Relaxed point defects in Ca3Ga2N4 (C2/c)

Each is one defect in a periodic cell, named by the atoms that it adds and removes. Nearby atoms may have rearranged, and its site needn't be the most stable one. Unless it was free, the lattice is the bulk crystal's, which may come from another functional.

N in place of one Ca atom (Ca23Ga16N33, charge -3), loosely relaxed in r2SCAN:
72
Lattice="0.1139 -8.321 -5.5521 0.1139 8.321 -5.5521 10.6272 0 -0.0032" pbc="T T T"
Ca 0.555 1.306 -9.435
Ga 2.36 -1.07 -8.912
Ga 7.483 3.163 -8.868
Ca 9.604 -3.127 -8.69
N 9.097 -0.822 -8.674
N 9.269 2.494 -8.667
Ca 4.166 1.146 -8.553
N 4.272 -1.522 -8.473
N 10.526 3.33 -8.55
N 1.436 -2.771 -8.364
N 6.693 1.387 -8.223
Ca 6.674 -1.193 -8.112
N 7.162 -3.513 -7.963
N 1.95 0.487 -7.854
Ga 8.604 0.833 -7.853
Ga 3.306 -3.207 -7.803
Ca 5.485 -5.012 -6.945
Ca 0.231 -1.015 -6.93
Ca 5.407 3.333 -6.919
Ca 9.869 2.979 -6.325
Ga 2.361 -7.309 -6.125
Ga 7.614 -3.164 -6.094
Ga 2.232 1.025 -6.055
Ga 7.634 5.113 -6.055
N 9.149 0.655 -5.991
N 9.066 -7.634 -5.883
N 3.773 -3.465 -5.942
Ca 4.059 -1.103 -5.887
N 3.74 4.794 -5.939
Ca 4.193 7.161 -5.866
N 4.252 -6.874 -5.667
N 4.186 1.462 -5.661
N 9.518 5.624 -5.709
N 1.481 -5.613 -5.628
Ca 9.499 -5.295 -5.556
N 9.489 -2.713 -5.587
N 6.704 -1.421 -5.51
Ca 1.344 5.267 -5.493
N 6.696 6.849 -5.457
Ca 6.715 1.121 -5.373
Ca 6.653 -7.229 -5.263
N 7.032 -4.805 -5.185
N 1.377 2.653 -5.229
N 7.093 3.469 -5.177
N 1.866 7.675 -5.191
N 1.77 -0.703 -5.122
Ga 3.309 -5.145 -5.05
Ga 8.606 -0.982 -5.035
Ga 3.248 3.152 -4.985
Ga 8.632 7.339 -5.004
Ca 1.232 -3.258 -4.855
Ca 5.373 -3.194 -4.179
Ca 10.686 0.888 -4.16
Ca 5.391 4.982 -4.169
Ga 2.275 -0.949 -3.262
Ga 7.563 3.142 -3.322
N 3.829 -4.797 -3.221
N 9.012 -0.606 -3.152
Ca 4.181 1.128 -3.067
N 3.766 3.473 -3.141
Ca 9.451 -2.946 -2.92
N 4.181 -1.424 -2.867
N 9.426 2.716 -2.779
N 6.622 1.445 -2.674
N 1.345 -2.5 -2.516
Ca 6.636 -1.097 -2.483
Ca 1.265 3.044 -2.548
N 7.029 -3.487 -2.381
N 1.781 0.722 -2.418
Ga 3.095 -3.297 -2.264
Ga 8.528 1.036 -2.191
Ca 0.078 -0.71 -1.323

N in place of one Ca atom (Ca23Ga16N33, charge -5), loosely relaxed in r2SCAN:
72
Lattice="0.1139 -8.321 -5.5521 0.1139 8.321 -5.5521 10.6272 0 -0.0032" pbc="T T T"
Ga 2.372 -1.053 -8.948
Ca 0.903 2.139 -8.891
Ga 7.473 3.158 -8.904
N 3.774 3.395 -8.789
N 9.016 -0.802 -8.7
Ca 4.254 1.054 -8.675
N 9.273 2.612 -8.712
Ca 9.556 -3.105 -8.499
N 4.285 -1.5 -8.409
N 1.422 -2.73 -8.256
N 6.644 1.374 -8.21
N 7.137 -3.504 -7.973
Ca 6.698 -1.16 -8.04
Ga 8.624 0.94 -7.972
N 2.029 0.507 -7.896
Ga 3.324 -3.147 -7.781
Ga 2.495 4.417 -7.735
N 0.858 3.646 -7.265
Ca 0.217 -0.811 -7.083
Ca 5.309 3.332 -6.964
Ca 5.46 -4.96 -6.939
Ca 4.074 7.008 -6.274
Ga 7.585 -3.211 -6.062
Ga 2.277 1.086 -6.071
Ga 7.589 5.113 -6.12
Ga 2.276 -7.355 -6.039
N 9.148 0.641 -6.041
Ca 9.827 2.957 -5.967
N 3.63 4.739 -6.003
N 3.745 -3.438 -5.917
Ca 4.191 -1.01 -5.79
N 4.194 -6.845 -5.724
Ca 9.483 -5.475 -5.675
N 9.511 -2.775 -5.731
N 4.216 1.511 -5.664
N 9.468 5.616 -5.688
N 1.388 -5.568 -5.598
N 6.75 -1.453 -5.501
N 6.637 6.828 -5.53
Ca 6.594 -7.306 -5.402
Ca 6.731 1.135 -5.427
Ca 1.33 -2.975 -5.263
Ca 1.255 5.151 -5.342
N 6.982 -4.849 -5.212
N 1.829 -0.643 -5.234
N 7.049 3.481 -5.212
N 1.913 7.549 -5.238
Ga 3.248 -5.15 -5.094
Ga 8.672 -1.047 -5.082
Ga 8.605 7.313 -5.031
N 1.465 2.488 -4.854
Ga 3.266 3.162 -4.927
Ca 5.355 5.089 -4.22
Ca 5.191 -3.237 -4.065
Ca 0.168 0.719 -4.138
Ga 2.426 -0.929 -3.363
Ga 7.521 3.164 -3.357
N 4.358 -1.137 -3.158
N 9.045 -0.696 -3.206
N 3.801 3.558 -3.117
Ca 4.215 1.2 -3.035
N 9.406 2.701 -2.855
Ca 9.742 -3.281 -2.807
N 1.375 -2.374 -2.844
Ca 6.692 -1.122 -2.665
N 6.634 1.467 -2.721
Ca 1.296 3 -2.551
N 6.944 -3.511 -2.417
N 1.803 0.666 -2.346
Ga 8.526 0.983 -2.306
Ca 0.088 -0.783 -1.357
N 8.855 0.613 -0.449

N in place of one Ca atom (Ca23Ga16N33, charge -2, atomic moments summing to 0.7 μB), loosely relaxed in r2SCAN:
72
Lattice="0.1139 -8.321 -5.5521 0.1139 8.321 -5.5521 10.6272 0 -0.0032" pbc="T T T"
Ca 0.434 1.128 -9.568
Ga 2.375 -1.053 -8.903
Ga 7.512 3.205 -8.817
N 9.167 -0.682 -8.712
Ca 9.588 -3.028 -8.564
Ca 4.159 1.164 -8.58
N 4.282 -1.504 -8.458
N 1.448 -2.759 -8.353
N 6.764 1.44 -8.202
Ca 6.702 -1.151 -8.106
N 9.423 2.789 -8.14
N 7.161 -3.513 -7.944
N 1.922 0.544 -7.9
Ga 3.308 -3.204 -7.79
Ga 8.649 0.909 -7.769
Ca 5.476 -5.011 -6.907
Ca 0.244 -0.943 -6.943
Ca 5.402 3.322 -6.914
Ga 2.378 -7.307 -6.136
Ga 7.609 -3.164 -6.069
Ga 2.245 1.046 -6.092
Ga 7.591 5.147 -6.041
N 9.104 -7.617 -5.929
Ca 9.557 -5.266 -5.941
N 3.787 -3.464 -5.937
Ca 4.086 -1.105 -5.89
N 9.1 0.653 -5.911
N 3.735 4.791 -5.929
Ca 4.2 7.16 -5.868
N 9.508 -2.67 -5.797
N 4.263 -6.872 -5.66
N 1.477 -5.613 -5.679
N 4.189 1.46 -5.666
Ca 9.597 2.986 -5.689
N 9.501 5.614 -5.669
N 6.698 -1.444 -5.47
Ca 1.354 5.262 -5.422
N 6.711 6.875 -5.422
Ca 6.688 -7.21 -5.279
Ca 6.68 1.087 -5.345
N 1.371 2.643 -5.218
N 7.099 3.472 -5.174
N 1.859 7.679 -5.19
Ga 3.281 -5.133 -5.052
N 7.134 -4.836 -5.147
N 1.795 -0.719 -5.148
Ca 1.188 -3.22 -4.952
Ga 8.617 -1.027 -5.027
Ga 3.257 3.144 -4.984
Ga 8.649 7.359 -5.028
Ca 5.353 -3.203 -4.16
Ca 0.142 0.761 -4.151
Ca 5.376 4.996 -4.147
N 10.038 -5.103 -3.692
Ga 2.303 -1 -3.277
Ga 7.533 3.15 -3.312
N 3.825 -4.811 -3.222
N 9.039 -0.702 -3.142
N 3.774 3.469 -3.134
Ca 4.185 1.115 -3.05
N 4.177 -1.455 -2.853
N 9.437 2.692 -2.938
Ca 9.501 -3.066 -2.741
N 6.642 1.434 -2.68
Ca 1.316 3.022 -2.63
N 1.32 -2.571 -2.546
Ca 6.632 -1.117 -2.503
N 6.989 -3.46 -2.365
N 1.801 0.676 -2.425
Ga 3.082 -3.332 -2.254
Ga 8.543 0.979 -2.271
Ca 0.112 -0.741 -1.341

N in place of one Ca atom (Ca23Ga16N33, charge -4, atomic moments summing to 0.7 μB), loosely relaxed in r2SCAN:
72
Lattice="0.1139 -8.321 -5.5521 0.1139 8.321 -5.5521 10.6272 0 -0.0032" pbc="T T T"
Ga 2.376 -1.032 -8.939
Ga 7.506 3.162 -8.905
Ca 1.004 2.275 -8.844
N 3.735 3.369 -8.774
N 9.017 -0.791 -8.704
Ca 4.271 1.049 -8.675
N 9.339 2.667 -8.658
Ca 9.536 -3.103 -8.453
N 4.275 -1.501 -8.405
N 1.417 -2.725 -8.235
N 6.673 1.398 -8.225
Ca 6.705 -1.151 -8.054
N 7.129 -3.511 -7.974
Ga 8.65 0.958 -7.977
N 2.005 0.539 -7.916
Ga 3.319 -3.155 -7.784
Ga 2.59 4.48 -7.666
Ca 0.208 -0.783 -7.109
Ca 5.344 3.32 -6.963
N 0.96 3.71 -7.042
Ca 5.456 -4.978 -6.948
Ca 4.123 7.04 -6.228
Ga 2.264 -7.367 -6.051
Ga 7.571 -3.22 -6.063
Ga 2.317 1.03 -6.077
Ga 7.57 5.138 -6.117
N 9.14 0.655 -6.041
N 3.672 4.754 -5.987
N 3.756 -3.458 -5.923
Ca 9.715 3.001 -5.924
N 9.495 -2.771 -5.757
Ca 4.223 -1.056 -5.779
N 4.184 -6.857 -5.729
Ca 9.501 -5.492 -5.662
N 4.225 1.497 -5.665
N 9.46 5.633 -5.712
N 1.385 -5.58 -5.613
N 6.737 -1.455 -5.498
N 6.628 6.835 -5.513
Ca 6.6 -7.3 -5.405
Ca 6.726 1.128 -5.42
Ca 1.313 -2.988 -5.34
N 6.991 -4.862 -5.21
N 1.833 -0.668 -5.243
N 7.069 3.481 -5.224
Ca 1.251 5.209 -5.23
N 1.917 7.542 -5.243
Ga 3.245 -5.158 -5.103
Ga 8.661 -1.046 -5.106
N 1.449 2.497 -4.977
Ga 8.6 7.318 -5.028
Ga 3.275 3.156 -4.949
Ca 0.155 0.706 -4.168
Ca 5.36 5.077 -4.209
Ca 5.188 -3.273 -4.058
Ga 2.394 -0.997 -3.368
Ga 7.519 3.16 -3.363
N 9.042 -0.713 -3.218
N 4.323 -1.182 -3.139
N 3.764 3.534 -3.125
Ca 4.2 1.168 -3.044
N 1.321 -2.495 -2.909
N 9.413 2.69 -2.895
Ca 9.634 -3.194 -2.841
Ca 6.668 -1.117 -2.692
N 6.631 1.458 -2.74
Ca 1.286 2.974 -2.569
N 6.965 -3.5 -2.428
N 1.778 0.629 -2.373
Ga 8.522 0.976 -2.322
Ca 0.066 -0.784 -1.341
N 8.849 0.612 -0.461

N in place of one Ga atom (Ca24Ga15N33, charge +2), loosely relaxed in r2SCAN:
72
Lattice="0.1139 -8.321 -5.5521 0.1139 8.321 -5.5521 10.6272 0 -0.0032" pbc="T T T"
N 1.883 -0.542 -10.579
Ca 10.769 0.947 -9.767
Ga 2.379 -1.054 -8.791
Ga 7.67 3.156 -8.842
N 9.153 -0.655 -8.743
Ca 4.315 1.117 -8.666
N 3.776 3.448 -8.71
Ca 9.511 -3.067 -8.622
N 4.246 -1.491 -8.432
N 9.579 2.697 -8.394
N 1.414 -2.675 -8.167
Ca 6.748 -1.143 -8.236
N 6.711 1.45 -8.156
N 7.13 -3.49 -7.956
Ga 3.301 -3.222 -7.808
Ga 8.637 0.993 -7.804
Ca 1.456 2.983 -7.736
N 2.08 0.589 -7.451
Ca 10.694 -0.893 -6.978
Ca 5.429 3.336 -6.951
Ca 5.456 -5 -6.929
N 2.567 0.44 -6.188
Ga 2.29 -7.298 -6.098
Ga 7.586 -3.152 -6.087
Ga 7.54 5.176 -6.07
N 9.086 -7.627 -5.966
N 3.655 4.781 -5.977
Ca 9.482 -5.255 -5.863
N 3.759 -3.518 -5.943
Ca 4.381 -1.266 -5.861
N 9.091 0.661 -5.94
N 3.626 1.168 -5.762
Ca 9.442 3.114 -5.778
Ca 4.207 7.177 -5.814
N 4.193 -6.872 -5.694
N 9.514 -2.696 -5.7
N 9.448 5.64 -5.699
N 1.356 -5.608 -5.521
Ca 6.691 -7.2 -5.392
N 6.707 -1.452 -5.419
N 1.992 -0.516 -5.402
N 6.656 6.886 -5.424
Ca 1.337 -3.112 -5.335
Ca 6.807 1.087 -5.341
N 1.098 3.035 -5.267
N 7.114 -4.835 -5.168
N 7.023 3.474 -5.174
Ca 1.22 5.406 -5.246
Ga 8.594 7.347 -5.073
Ga 3.24 -5.172 -5.03
Ga 8.62 -1.016 -5.017
Ga 2.958 3.196 -5.022
Ca 0.166 0.966 -4.293
Ca 5.326 4.938 -4.192
Ca 5.414 -3.373 -4.141
Ga 2.32 -0.952 -3.32
Ga 7.496 3.153 -3.303
N 9.059 -0.67 -3.178
N 3.673 3.439 -3.208
Ca 9.472 -3.054 -3.014
Ca 4.16 1.143 -2.952
N 4.157 -1.47 -2.907
N 9.399 2.718 -2.899
N 1.319 -2.604 -2.819
N 6.614 1.432 -2.679
Ca 6.634 -1.122 -2.589
Ca 1.214 3.06 -2.579
N 7.015 -3.509 -2.385
N 1.749 0.672 -2.443
Ga 3.17 -3.165 -2.309
Ga 8.545 0.996 -2.304
Ca 0.044 -0.789 -1.457

N in place of one Ga atom (Ca24Ga15N33, charge -2), loosely relaxed in r2SCAN:
72
Lattice="0.1139 -8.321 -5.5521 0.1139 8.321 -5.5521 10.6272 0 -0.0032" pbc="T T T"
Ca 0.254 0.876 -9.739
Ga 2.349 -1.07 -8.946
N 9.105 -0.666 -8.754
Ga 7.651 3.175 -8.828
Ca 9.508 -3.051 -8.718
N 3.717 3.379 -8.635
N 4.208 -1.469 -8.378
N 9.576 2.714 -8.411
N 1.391 -2.736 -8.315
N 6.759 1.465 -8.172
Ca 6.703 -1.101 -8.088
Ca 4.114 1.054 -8.016
N 7.116 -3.453 -7.924
N 1.674 0.411 -7.828
Ga 8.683 1.002 -7.794
Ga 3.26 -3.201 -7.742
Ca 1.379 2.794 -7.606
Ca 10.706 -1.049 -6.995
Ca 5.412 -4.991 -6.918
Ca 5.473 3.373 -6.878
N 2.206 0.38 -6.479
Ga 2.307 -7.306 -6.211
Ga 7.578 5.221 -6.083
N 9.103 -7.597 -5.97
Ga 7.571 -3.144 -6.046
Ca 9.484 -5.265 -5.856
N 3.73 -3.537 -5.872
N 9.155 0.667 -5.946
N 3.73 4.857 -5.948
Ca 4.209 7.228 -5.872
N 4.195 -6.869 -5.774
Ca 4.076 -1.027 -5.789
N 9.478 5.693 -5.723
N 9.475 -2.742 -5.629
Ca 9.462 3.09 -5.629
N 1.363 -5.675 -5.544
N 4.47 1.661 -5.522
N 6.661 6.927 -5.471
N 6.7 -1.432 -5.421
N 1.765 -0.941 -5.393
Ca 1.319 5.36 -5.355
Ca 6.701 1.144 -5.315
Ca 6.586 -7.181 -5.249
N 7.07 -4.831 -5.15
Ca 1.333 -3.212 -5.208
N 1.203 3.073 -5.241
N 1.808 7.696 -5.242
Ga 3.18 3.091 -5.061
N 7.136 3.577 -5.142
Ga 8.586 7.399 -5.09
Ga 3.26 -5.261 -4.968
Ga 8.633 -0.971 -5.009
Ca 0.552 0.887 -4.629
Ca 5.354 -3.295 -4.16
Ca 5.309 4.987 -4.153
Ga 2.262 -1.025 -3.377
Ga 7.476 3.195 -3.265
N 9.018 -0.679 -3.159
Ca 4.206 1.195 -3.116
N 3.685 3.51 -3.141
Ca 9.476 -3.066 -2.971
N 4.124 -1.495 -2.932
N 9.391 2.786 -2.897
N 1.293 -2.663 -2.704
N 6.655 1.462 -2.68
Ca 1.217 3.077 -2.699
Ca 6.636 -1.074 -2.582
N 1.768 0.674 -2.555
N 7.042 -3.458 -2.402
Ga 3.142 -3.218 -2.257
Ga 8.596 1.031 -2.335
Ca 0.054 -0.759 -1.499

N in place of one Ga atom (Ca24Ga15N33, charge -4), loosely relaxed in r2SCAN:
72
Lattice="0.1139 -8.321 -5.5521 0.1139 8.321 -5.5521 10.6272 0 -0.0032" pbc="T T T"
Ca 10.809 0.907 -9.865
Ga 2.339 -1.061 -9.119
Ga 7.606 3.166 -8.842
N 9.118 -0.655 -8.732
N 3.791 3.454 -8.706
N 4.198 -1.469 -8.509
N 9.539 2.711 -8.487
Ca 9.579 -2.943 -8.448
N 1.755 0.617 -8.381
Ca 4.097 1.104 -8.431
N 1.416 -2.662 -8.302
N 6.758 1.444 -8.19
Ca 6.645 -1.087 -8.028
N 7.087 -3.443 -7.906
Ga 8.701 1.005 -7.79
Ga 3.26 -3.154 -7.747
Ga 3.288 5.048 -7.729
Ca 1.4 2.784 -7.648
Ca 0.473 -0.77 -6.972
N 2.264 0.777 -7.039
Ca 5.392 -4.977 -6.901
Ca 5.443 3.246 -6.86
Ga 2.308 -7.324 -6.192
Ga 7.555 5.16 -6.065
N 9.038 -7.639 -6.007
Ga 7.554 -3.137 -6.025
Ca 9.452 -5.269 -5.856
N 3.728 -3.5 -5.902
Ca 3.718 -0.72 -5.916
N 9.226 0.691 -5.946
N 3.773 4.758 -5.899
Ca 4.224 7.162 -5.841
N 4.192 -6.872 -5.699
N 9.485 -2.772 -5.707
N 9.448 5.658 -5.715
N 1.355 -5.658 -5.608
Ca 9.502 3.067 -5.466
N 6.662 6.891 -5.464
N 6.761 -1.413 -5.427
N 4.463 1.576 -5.355
Ca 1.293 5.304 -5.427
N 1.813 7.607 -5.405
Ca 6.622 -7.203 -5.301
N 7.048 -4.827 -5.158
Ca 6.692 1.076 -5.234
Ca 1.252 -3.233 -5.081
Ga 8.738 -0.989 -5.066
N 1.218 3.045 -5.143
N 7.119 3.521 -5.128
Ga 8.574 7.343 -5.05
Ga 3.231 -5.198 -5.019
N 1.698 -1.111 -4.984
Ga 3.179 3.031 -5.004
Ca 0.682 0.84 -4.608
Ca 5.281 -3.168 -4.194
Ca 5.304 4.949 -4.139
Ga 2.25 -1.125 -3.215
N 9.007 -0.704 -3.182
Ga 7.476 3.221 -3.239
N 3.673 3.503 -3.09
Ca 4.189 1.145 -3.03
Ca 9.469 -3.122 -2.874
N 9.374 2.807 -2.855
N 4.142 -1.509 -2.745
Ca 1.235 3.078 -2.655
N 6.653 1.46 -2.645
N 1.268 -2.823 -2.458
Ca 6.656 -1.115 -2.54
N 1.773 0.667 -2.501
N 7.015 -3.487 -2.391
Ga 8.587 1.016 -2.365
Ca 10.652 -0.774 -1.512

N in place of one Ga atom (Ca24Ga15N33, charge +1, atomic moments summing to 0.7 μB), loosely relaxed in r2SCAN:
72
Lattice="0.1139 -8.321 -5.5521 0.1139 8.321 -5.5521 10.6272 0 -0.0032" pbc="T T T"
N 1.889 -0.549 -10.592
Ca 10.79 0.947 -9.757
Ga 2.385 -1.023 -8.774
Ga 7.657 3.162 -8.839
N 9.157 -0.65 -8.739
Ca 4.306 1.121 -8.652
N 3.772 3.454 -8.711
Ca 9.518 -3.058 -8.597
N 4.26 -1.509 -8.454
N 9.573 2.703 -8.394
N 1.414 -2.682 -8.177
Ca 6.743 -1.15 -8.233
N 6.715 1.446 -8.169
N 7.125 -3.491 -7.958
Ga 3.299 -3.227 -7.816
Ga 8.641 0.998 -7.8
Ca 1.462 2.943 -7.689
N 2.075 0.578 -7.501
Ca 10.722 -0.881 -6.972
Ca 5.407 3.333 -6.951
Ca 5.443 -5.003 -6.928
N 2.587 0.437 -6.194
Ga 2.295 -7.296 -6.104
Ga 7.576 -3.148 -6.087
Ga 7.541 5.175 -6.068
N 9.095 -7.628 -5.965
N 3.642 4.77 -5.974
Ca 9.487 -5.254 -5.864
N 3.761 -3.517 -5.945
Ca 4.321 -1.22 -5.9
N 9.085 0.666 -5.935
Ca 9.437 3.114 -5.751
Ca 4.194 7.175 -5.809
N 4.196 -6.87 -5.68
N 9.507 -2.697 -5.698
N 3.672 1.223 -5.747
N 9.451 5.636 -5.683
N 1.353 -5.607 -5.522
Ca 6.691 -7.198 -5.39
N 6.698 -1.448 -5.427
N 1.972 -0.541 -5.372
Ca 6.774 1.08 -5.367
N 6.662 6.891 -5.427
Ca 1.349 -3.089 -5.341
N 7.11 -4.831 -5.167
N 1.09 3.032 -5.249
N 7.013 3.473 -5.174
Ca 1.257 5.391 -5.208
Ga 8.604 7.347 -5.071
Ga 3.234 -5.168 -5.027
Ga 8.616 -1.01 -5.018
Ga 2.981 3.111 -5.042
Ca 0.218 0.947 -4.323
Ca 5.397 -3.338 -4.15
Ca 5.306 4.93 -4.19
Ga 2.318 -0.947 -3.354
Ga 7.49 3.153 -3.301
N 9.058 -0.675 -3.174
N 3.669 3.434 -3.205
Ca 9.483 -3.059 -3.011
Ca 4.159 1.137 -2.993
N 4.154 -1.467 -2.888
N 9.394 2.73 -2.893
N 1.314 -2.598 -2.831
N 6.615 1.428 -2.68
Ca 6.632 -1.117 -2.579
Ca 1.214 3.054 -2.584
N 7.006 -3.503 -2.384
N 1.755 0.674 -2.44
Ga 3.153 -3.162 -2.303
Ga 8.558 0.999 -2.31
Ca 0.066 -0.802 -1.455

N in place of one Ga atom (Ca24Ga15N33, charge -1, atomic moments summing to 0.7 μB), loosely relaxed in r2SCAN:
72
Lattice="0.1139 -8.321 -5.5521 0.1139 8.321 -5.5521 10.6272 0 -0.0032" pbc="T T T"
N 1.908 -0.572 -10.66
Ca 0.219 0.922 -9.721
Ga 2.34 -1.079 -8.821
N 9.116 -0.666 -8.758
Ga 7.665 3.181 -8.839
Ca 9.524 -3.078 -8.737
N 3.746 3.426 -8.676
N 4.242 -1.476 -8.421
Ca 4.26 1.113 -8.377
N 9.588 2.71 -8.377
N 1.395 -2.754 -8.258
N 6.748 1.459 -8.226
Ca 6.731 -1.137 -8.145
N 7.131 -3.474 -7.945
Ga 3.297 -3.209 -7.762
Ga 8.653 1.001 -7.801
N 1.807 0.411 -7.626
Ca 1.452 2.844 -7.601
Ca 10.614 -1.037 -7.002
Ca 5.43 -5.012 -6.918
Ca 5.441 3.353 -6.894
Ga 2.309 -7.297 -6.157
N 1.793 0.363 -6.198
Ga 7.576 -3.148 -6.07
Ga 7.571 5.206 -6.088
N 9.116 -7.605 -5.961
N 3.708 4.836 -5.962
Ca 9.503 -5.26 -5.882
N 3.754 -3.511 -5.896
Ca 4.191 -0.999 -5.852
N 9.104 0.656 -5.949
Ca 4.206 7.222 -5.8
N 4.202 -6.875 -5.682
Ca 9.463 3.098 -5.705
N 9.482 5.674 -5.714
N 9.479 -2.726 -5.629
N 4.378 1.558 -5.621
N 1.363 -5.642 -5.536
N 1.846 -0.864 -5.492
N 6.668 6.919 -5.47
N 6.683 -1.44 -5.438
Ca 6.654 -7.176 -5.308
Ca 1.349 -3.163 -5.286
Ca 6.694 1.15 -5.336
Ca 1.353 5.368 -5.288
N 7.099 -4.827 -5.164
N 1.181 3.076 -5.216
N 7.117 3.547 -5.158
Ga 3.154 3.043 -5.077
Ga 8.595 7.379 -5.09
Ga 3.253 -5.21 -4.999
Ga 8.592 -0.98 -5
Ca 0.344 0.92 -4.452
Ca 5.38 -3.293 -4.17
Ca 5.312 4.945 -4.174
Ga 2.266 -0.997 -3.369
Ga 7.495 3.171 -3.281
N 9.04 -0.674 -3.158
N 3.695 3.48 -3.155
Ca 4.195 1.17 -3.127
Ca 9.492 -3.055 -3
N 4.13 -1.47 -2.95
N 9.405 2.749 -2.901
N 1.309 -2.64 -2.75
N 6.641 1.449 -2.675
Ca 1.247 3.073 -2.684
Ca 6.629 -1.088 -2.566
N 1.768 0.666 -2.503
N 7.043 -3.465 -2.406
Ga 3.166 -3.182 -2.277
Ga 8.579 1.013 -2.316
Ca 0.062 -0.79 -1.452

N in place of one Ga atom (Ca24Ga15N33, charge -3, atomic moments summing to 0.7 μB), loosely relaxed in r2SCAN:
72
Lattice="0.1139 -8.321 -5.5521 0.1139 8.321 -5.5521 10.6272 0 -0.0032" pbc="T T T"
Ca 10.799 0.91 -9.815
Ga 2.336 -1.097 -9.072
Ga 7.594 3.16 -8.852
N 9.143 -0.662 -8.727
Ca 4.277 1.119 -8.693
N 3.806 3.455 -8.725
Ca 9.567 -2.976 -8.469
N 4.202 -1.461 -8.524
N 9.53 2.707 -8.458
N 1.4 -2.668 -8.267
N 1.778 0.625 -8.275
N 6.734 1.423 -8.239
Ca 6.654 -1.119 -8.044
N 7.08 -3.459 -7.915
Ga 8.663 1 -7.798
Ga 3.268 -3.147 -7.745
Ca 1.448 2.849 -7.67
N 2.491 0.876 -7.146
Ca 5.386 -4.969 -6.887
Ca 0.365 -0.804 -6.936
Ca 5.412 3.215 -6.855
Ga 2.303 -7.322 -6.161
Ga 7.546 5.153 -6.068
N 9.074 -7.649 -5.978
Ga 7.556 -3.148 -6.037
N 9.185 0.674 -5.956
N 3.71 -3.464 -5.896
Ca 3.777 -0.672 -5.91
N 3.729 4.733 -5.923
Ca 4.211 7.134 -5.855
Ca 9.483 -5.264 -5.835
N 4.188 -6.867 -5.673
N 9.49 -2.757 -5.725
N 9.458 5.64 -5.719
N 1.348 -5.652 -5.556
Ca 9.485 3.057 -5.549
N 6.664 6.89 -5.473
Ca 6.68 -7.204 -5.415
N 6.744 -1.431 -5.414
Ca 1.323 5.279 -5.404
N 4.491 1.585 -5.295
N 1.804 7.62 -5.335
N 7.067 -4.832 -5.17
Ca 6.702 1.078 -5.195
N 1.194 2.977 -5.169
Ca 1.266 -3.161 -5.126
Ga 8.688 -1.002 -5.066
N 7.119 3.512 -5.126
Ga 3.215 -5.16 -5.03
N 1.662 -0.961 -5.049
Ga 3.153 2.979 -5.001
Ga 8.579 7.324 -5.045
Ca 0.423 0.838 -4.378
Ca 5.297 -3.166 -4.201
Ca 5.282 4.905 -4.154
Ga 2.242 -1.08 -3.253
N 9.037 -0.683 -3.189
Ga 7.494 3.206 -3.235
N 3.651 3.504 -3.078
Ca 4.178 1.145 -2.995
Ca 9.457 -3.12 -2.879
N 9.393 2.78 -2.851
N 4.129 -1.5 -2.774
N 6.656 1.454 -2.598
Ca 1.259 3.073 -2.642
N 1.274 -2.791 -2.526
Ca 6.663 -1.127 -2.547
N 1.753 0.659 -2.451
N 7.006 -3.496 -2.393
Ga 8.592 1.01 -2.322
Ga 3.18 -3.252 -2.216
Ca 0.029 -0.819 -1.46

Ca in place of one N atom (Ca25Ga16N31, charge +1), relaxed in r2SCAN:
72
Lattice="0.1139 -8.321 -5.5521 0.1139 8.321 -5.5521 10.6272 0 -0.0032" pbc="T T T"
Ca 10.738 0.631 -9.838
Ga 7.661 3.096 -8.877
Ca 4.542 1.091 -8.779
Ca 1.604 2.785 -8.82
N 3.87 3.39 -8.815
Ga 2.458 -0.791 -8.708
N 9.155 -0.731 -8.727
N 9.662 2.648 -8.587
N 4.333 -1.484 -8.522
Ca 9.554 -3.083 -8.366
N 6.803 1.409 -8.214
Ca 6.767 -1.163 -8.106
N 1.485 -2.629 -8.008
N 7.118 -3.508 -7.94
Ga 3.384 -3.163 -7.827
Ga 8.701 1.005 -7.799
Ca 5.466 -5.019 -6.953
Ca 0.191 -0.806 -6.949
Ca 5.382 3.273 -6.917
Ca 0.43 3.871 -6.829
Ga 2.279 1.073 -6.415
Ga 2.326 -7.414 -6.117
Ga 7.57 -3.193 -6.078
Ga 7.646 5.017 -6.129
N 3.837 -3.492 -5.966
N 3.644 4.752 -5.957
Ca 4.191 -1.091 -5.879
N 9.087 0.691 -5.936
Ca 4.189 7.098 -5.863
N 4.243 -6.92 -5.753
Ca 9.502 -5.378 -5.825
N 9.492 -2.704 -5.793
N 4.129 1.45 -5.68
N 9.574 5.463 -5.681
Ca 6.741 -7.287 -5.5
N 1.45 -5.688 -5.533
Ca 1.415 -3.029 -5.5
N 6.721 6.76 -5.514
N 6.692 -1.472 -5.445
N 1.864 -0.691 -5.263
Ca 6.602 1.077 -5.346
Ga 3.387 -5.189 -5.186
N 7.146 -4.889 -5.197
Ga 8.583 -0.965 -5.106
Ca 9.349 2.892 -5.114
N 7.051 3.423 -5.12
Ga 8.589 7.181 -5.059
N 1.836 7.644 -5.137
Ga 3.096 3.118 -4.98
N 1.123 3.067 -4.803
Ca 1.436 5.422 -4.759
Ca 5.397 -3.323 -4.171
Ca 0.298 0.757 -4.238
Ca 5.391 4.963 -4.207
Ca 9.372 -3.048 -3.359
Ga 2.3 -1.091 -3.396
N 9.07 -0.731 -3.232
Ga 7.422 3.109 -3.191
N 3.742 3.473 -3.151
Ca 4.144 1.094 -3.042
N 4.128 -1.589 -2.882
N 1.271 -2.887 -2.837
N 9.336 2.676 -2.774
Ca 6.626 -1.194 -2.552
N 6.621 1.355 -2.628
Ca 1.313 2.972 -2.489
N 7.072 -3.57 -2.428
N 1.773 0.533 -2.414
Ga 3.149 -3.296 -2.28
Ga 8.573 0.899 -2.31
Ca 0.091 -1.006 -1.46
N 9.002 0.527 -0.442
